Relaxed point defects in ZrScCoAl3 (P-3m1)

Each is one defect in a periodic cell, named by the atoms that it adds and removes. Nearby atoms may have rearranged, and its site needn't be the most stable one. Unless it was free, the lattice is the bulk crystal's, which may come from another functional.

One Sc vacancy (Al24Co8Sc7Zr8, net moment 5.6 μB), relaxed in r2SCAN:
47
Lattice="-5.2567 0 8.3156 0 0 -16.6312 0 -9.1049 8.3156" pbc="T T T"
Al 0 -1.523 -14.595
Co 0 -0.135 -12.465
Sc 0 -3.042 -11.962
Al -1.307 -0.748 -10.369
Zr 0 -3.063 -8.787
Co 0 -9.104 -8.312
Co -2.614 -4.561 -8.292
Co 0 -0.012 -8.298
Zr -2.62 -1.513 -7.822
Zr 0 -6.07 -7.66
Al -3.946 -3.796 -6.278
Al -1.307 -8.388 -6.242
Al -2.659 -6.05 -6.233
Al -1.352 -3.782 -6.24
Al 0 -1.512 -6.226
Sc -2.629 -1.521 -4.651
Co -2.743 -4.486 -4.15
Co 0 0 -4.148
Sc -2.526 -7.528 -3.682
Sc 0 -3.173 -3.694
Al -3.95 -0.748 -2.053
Al -1.301 -0.748 -2.072
Al 0 -7.604 -2.048
Al -3.935 -5.318 -2.021
Al -1.331 -5.31 -2.046
Al -2.624 -3.055 -2.05
Zr -2.635 -7.573 -0.487
Zr 0 -3.053 -0.526
Co -2.642 -4.561 0.023
Zr 0 -6.084 0.516
Zr -2.637 -1.513 0.493
Al -1.311 -3.796 2.038
Al -3.949 -8.388 2.074
Al -1.308 -8.354 2.087
Al -2.598 -6.05 2.082
Al -3.905 -3.782 2.076
Sc 0 -6.078 3.686
Sc -2.628 -1.521 3.665
Co -2.514 -4.486 4.166
Sc -2.73 -7.528 4.634
Al -3.955 -0.748 6.244
Al 0 -7.596 6.278
Al -3.926 -5.31 6.27
Al -1.321 -5.318 6.295
Al -2.633 -3.055 6.266
Zr -2.622 -7.573 7.828
Al -3.949 -8.354 10.402

One Zr vacancy (Al24Co8Sc8Zr7, net moment 5.1 μB), relaxed in r2SCAN:
47
Lattice="-5.2567 0 8.3156 0 0 -16.6312 0 -9.1049 8.3156" pbc="T T T"
Al 0 -1.521 -14.561
Sc 0 -3.046 -11.964
Al -1.3 -0.751 -10.376
Zr 0 -3.187 -8.786
Co 0 -0.002 -8.327
Zr -2.616 -1.509 -7.834
Al -1.313 -8.396 -6.256
Al -2.668 -6.053 -6.264
Al -1.354 -3.779 -6.283
Al 0 -1.511 -6.293
Al -3.943 -3.798 -6.249
Sc 0 -6.07 -4.827
Sc -2.609 -1.513 -4.662
Co 0 -9.074 -4.167
Co -2.576 -4.566 -4.205
Co 0 -0.026 -4.178
Sc -2.613 -7.572 -3.672
Sc 0 -3.069 -3.698
Al 0 -7.602 -2.077
Al -3.92 -5.305 -2.111
Al -1.321 -5.314 -2.108
Al -2.629 -3.055 -2.087
Al -3.957 -0.751 -2.06
Al -1.305 -0.752 -2.073
Zr -2.757 -7.513 -0.47
Zr 0 -3.043 -0.525
Co -2.563 -4.531 -0.025
Co 0 -0.062 -0.016
Zr 0 -6.093 0.459
Zr -2.641 -1.509 0.481
Al -1.304 -8.356 2.039
Al -3.903 -3.779 2.032
Al -3.943 -8.396 2.059
Al -2.589 -6.053 2.052
Al -1.313 -3.798 2.067
Sc 0 -6.094 3.65
Sc -2.648 -1.513 3.654
Co -2.681 -4.566 4.111
Sc -2.644 -7.572 4.643
Al 0 -7.608 6.222
Al -3.936 -5.314 6.208
Al -1.336 -5.305 6.205
Al -2.628 -3.055 6.228
Al -3.951 -0.752 6.243
Zr -2.5 -7.513 7.846
Co -2.694 -4.531 8.291
Al -3.953 -8.356 10.355

One Co vacancy (Al24Co7Sc8Zr8, net moment 11.6 μB), relaxed in r2SCAN:
47
Lattice="-5.2567 0 8.3156 0 0 -16.6312 0 -9.1049 8.3156" pbc="T T T"
Al 0 -1.518 -14.611
Sc 0 -3.109 -11.953
Al -1.314 -0.763 -10.31
Zr 0 -3.025 -8.838
Zr 0 -6.08 -7.793
Zr -2.651 -1.521 -7.778
Al -1.314 -8.342 -6.321
Al -2.625 -6.06 -6.256
Al -1.323 -3.801 -6.275
Al 0 -1.507 -6.268
Al -3.934 -3.797 -6.24
Sc 0 -5.996 -4.678
Sc -2.564 -1.554 -4.664
Co -2.628 -4.552 -4.158
Co 0 0 -4.158
Sc -2.693 -7.55 -3.652
Sc 0 -3.038 -3.655
Al -1.323 -5.308 -2.076
Al -2.632 -3.045 -2.06
Al -1.307 -0.751 -2.067
Al 0 -7.587 -2.02
Al -3.933 -5.304 -2.041
Al -3.943 -0.763 -1.994
Zr -2.606 -7.584 -0.538
Zr 0 -3.046 -0.521
Co 0 -9.088 0.022
Co -2.6 -4.552 0
Co 0 -0.017 -0.022
Zr 0 -6.058 0.521
Zr -2.606 -1.521 0.538
Al -3.943 -8.342 1.994
Al -3.933 -3.801 2.041
Al -1.307 -8.354 2.067
Al -2.632 -6.06 2.06
Al -1.323 -3.797 2.076
Sc 0 -6.066 3.655
Sc -2.693 -1.554 3.652
Co -2.628 -4.552 4.158
Sc -2.564 -7.55 4.664
Al -3.934 -5.308 6.24
Al -3.95 -0.751 6.249
Al 0 -7.597 6.268
Al -1.323 -5.304 6.275
Al -2.625 -3.045 6.256
Zr -2.651 -7.584 7.778
Co -2.657 -4.552 8.316
Al -3.95 -8.354 10.383

One Al vacancy (Al23Co8Sc8Zr8, net moment 9.1 μB), relaxed in r2SCAN:
47
Lattice="-5.2567 0 8.3156 0 0 -16.6312 0 -9.1049 8.3156" pbc="T T T"
Al -0.006 -1.502 -14.578
Sc -0.001 -3.028 -11.965
Al -1.289 -0.756 -10.379
Zr -2.646 -1.566 -7.814
Al -1.308 -8.35 -6.256
Al -2.614 -6.063 -6.256
Al -3.926 -3.8 -6.265
Al -1.309 -3.809 -6.256
Al -0.075 -1.441 -6.257
Sc -2.661 -1.602 -4.664
Co -2.638 -4.543 -4.156
Co -5.203 -0.007 -4.17
Sc -2.641 -7.601 -3.659
Al -1.309 -5.309 -2.078
Al -3.928 -0.759 -2.083
Al -1.291 -0.755 -2.06
Al -3.913 -5.313 -2.049
Al -2.617 -3.054 -2.045
Zr -2.592 -7.608 -0.494
Zr -5.251 -3.026 -0.494
Co -5.24 -9.096 0.007
Co -2.608 -4.578 0.003
Co -5.234 -0.004 -0.005
Zr -5.245 -6.076 0.495
Zr -2.632 -1.509 0.51
Al -3.918 -8.356 2.048
Al -2.602 -6.083 2.048
Al -3.928 -3.795 2.055
Al -1.325 -3.791 2.052
Sc -5.241 -6.079 3.649
Sc -2.638 -1.507 3.649
Co -2.583 -4.596 4.144
Co -5.168 -0.049 4.168
Sc -2.587 -7.608 4.629
Sc -5.249 -3.009 4.644
Al -5.24 -7.601 6.243
Al -3.915 -5.312 6.234
Al -2.615 -3.057 6.243
Al -1.305 -5.316 6.255
Al -3.927 -0.765 6.292
Zr -2.626 -7.595 7.81
Zr -5.244 -3.035 7.808
Co -2.616 -4.56 8.304
Zr -5.22 -6.021 8.804
Al -4.044 -8.309 10.374
Sc -5.198 -5.993 11.967
Al -5.237 -7.604 14.566
